Relaxed structures: P63/mmc GaS(0001) on R3m InSe(0001)

4 cells of GaS(0001) on 3 of InSe(0001), with [2-1-10] along [10-10]; the film is strained by −2.7% and −2.7% in the plane and +1.7% along its normal. The learned potential PET-MAD placed the film on the substrate, for up to three pairs of terminations. DFT then relaxed up to 6 Å on each side of the interface, with the rest of the substrate held and the rest of the film rigid, and the same atoms of each slab alone.

The interface (24 Ga, 18 In, 24 S and 18 Se atoms), relaxed in r2SCAN+rVV10:
84
Lattice="0 6.9663 0 -6.033 -3.4832 0 0 0 60.48" pbc="T T F"
Se -6.028 -3.477 7.231
Se -4.017 0.006 7.231
Se -2.006 3.489 7.231
In -6.028 -1.155 8.504
In -2.006 -1.155 8.504
In -4.017 2.328 8.504
In -2.011 -1.161 11.3
In -4.022 2.322 11.3
In 0 2.322 11.3
Se -4.022 0 12.57
Se 0 0 12.57
Se -2.011 3.483 12.57
Se -2.011 -1.161 15.674
Se -4.022 2.322 15.674
Se 0 2.322 15.674
In -4.022 -2.322 16.944
In -2.011 1.161 16.944
In 0 4.644 16.944
In -4.022 -2.322 19.732
In -2.011 1.161 19.732
In 0 4.644 19.732
Se -2.011 -1.161 21.003
Se -4.022 2.322 21.003
Se 0 2.322 21.003
Se -4.022 -2.322 24.107
Se -2.011 1.161 24.107
Se 0 4.644 24.107
In -4.022 0 25.373
In -0.002 -0.001 25.37
In -2.009 3.482 25.369
In -4.026 -0.005 28.159
In -2.007 3.472 28.15
In -0.011 6.954 28.152
Se -2.017 1.158 29.426
Se -4.025 4.625 29.404
Se -0.003 4.639 29.428
S -1.061 0.206 32.845
S -4.087 1.958 32.829
S -1.081 3.69 32.842
S -4.088 -1.512 32.864
Ga -3.074 0.228 33.964
Ga -0.071 1.955 33.967
Ga -3.089 3.697 33.963
Ga -0.062 5.428 33.958
Ga -3.078 0.218 36.397
Ga -0.065 1.956 36.398
Ga -3.081 3.697 36.396
Ga -0.062 5.438 36.394
S -4.085 -1.527 37.514
S -1.069 0.215 37.514
S -4.085 1.956 37.514
S -1.069 3.698 37.514
S -3.078 0.218 40.712
S -0.062 1.959 40.712
S -3.078 3.701 40.712
S -0.062 5.442 40.712
Ga -4.083 -1.523 41.829
Ga -1.067 0.218 41.829
Ga -4.083 1.96 41.829
Ga -1.067 3.701 41.829
Ga -4.081 -1.528 44.266
Ga -1.064 0.214 44.266
Ga -4.081 1.956 44.266
Ga -1.064 3.697 44.266
S -3.075 0.214 45.385
S -0.059 1.956 45.385
S -3.075 3.697 45.385
S -0.059 5.439 45.385
S -4.079 -1.526 48.584
S -1.062 0.215 48.584
S -4.079 1.957 48.584
S -1.062 3.698 48.584
Ga -3.072 0.215 49.701
Ga -0.056 1.956 49.701
Ga -3.072 3.698 49.701
Ga -0.056 5.439 49.701
Ga -3.081 0.214 52.142
Ga -0.064 1.955 52.142
Ga -3.081 3.697 52.142
Ga -0.064 5.439 52.142
S -4.086 -1.527 53.262
S -1.07 0.214 53.262
S -4.086 1.956 53.262
S -1.07 3.698 53.262

The strained slab of P63/mmc GaS(0001) alone (24 Ga and 24 S atoms), relaxed in r2SCAN+rVV10:
48
Lattice="0 6.9663 0 -6.033 -3.4832 0 0 0 33.6" pbc="T T F"
S -4.091 -1.529 6.587
S -1.075 0.213 6.587
S -4.091 1.955 6.587
S -1.075 3.696 6.587
Ga -3.085 0.213 7.707
Ga -0.069 1.954 7.707
Ga -3.085 3.696 7.707
Ga -0.069 5.437 7.707
Ga -3.077 0.214 10.147
Ga -0.06 1.955 10.147
Ga -3.077 3.697 10.147
Ga -0.06 5.438 10.147
S -4.083 -1.527 11.265
S -1.066 0.214 11.265
S -4.083 1.956 11.265
S -1.066 3.698 11.265
S -3.076 0.217 14.463
S -0.059 1.959 14.463
S -3.076 3.7 14.463
S -0.059 5.442 14.463
Ga -4.081 -1.524 15.58
Ga -1.064 0.218 15.58
Ga -4.081 1.959 15.58
Ga -1.064 3.701 15.58
Ga -4.078 -1.528 18.017
Ga -1.062 0.214 18.017
Ga -4.078 1.955 18.017
Ga -1.062 3.697 18.017
S -3.073 0.214 19.136
S -0.056 1.956 19.136
S -3.073 3.697 19.136
S -0.056 5.439 19.136
S -4.076 -1.527 22.335
S -1.06 0.215 22.335
S -4.076 1.956 22.335
S -1.06 3.698 22.335
Ga -3.07 0.214 23.453
Ga -0.053 1.956 23.453
Ga -3.07 3.697 23.453
Ga -0.053 5.439 23.453
Ga -3.078 0.213 25.893
Ga -0.062 1.955 25.893
Ga -3.078 3.696 25.893
Ga -0.062 5.438 25.893
S -4.084 -1.527 27.013
S -1.067 0.214 27.013
S -4.084 1.956 27.013
S -1.067 3.697 27.013
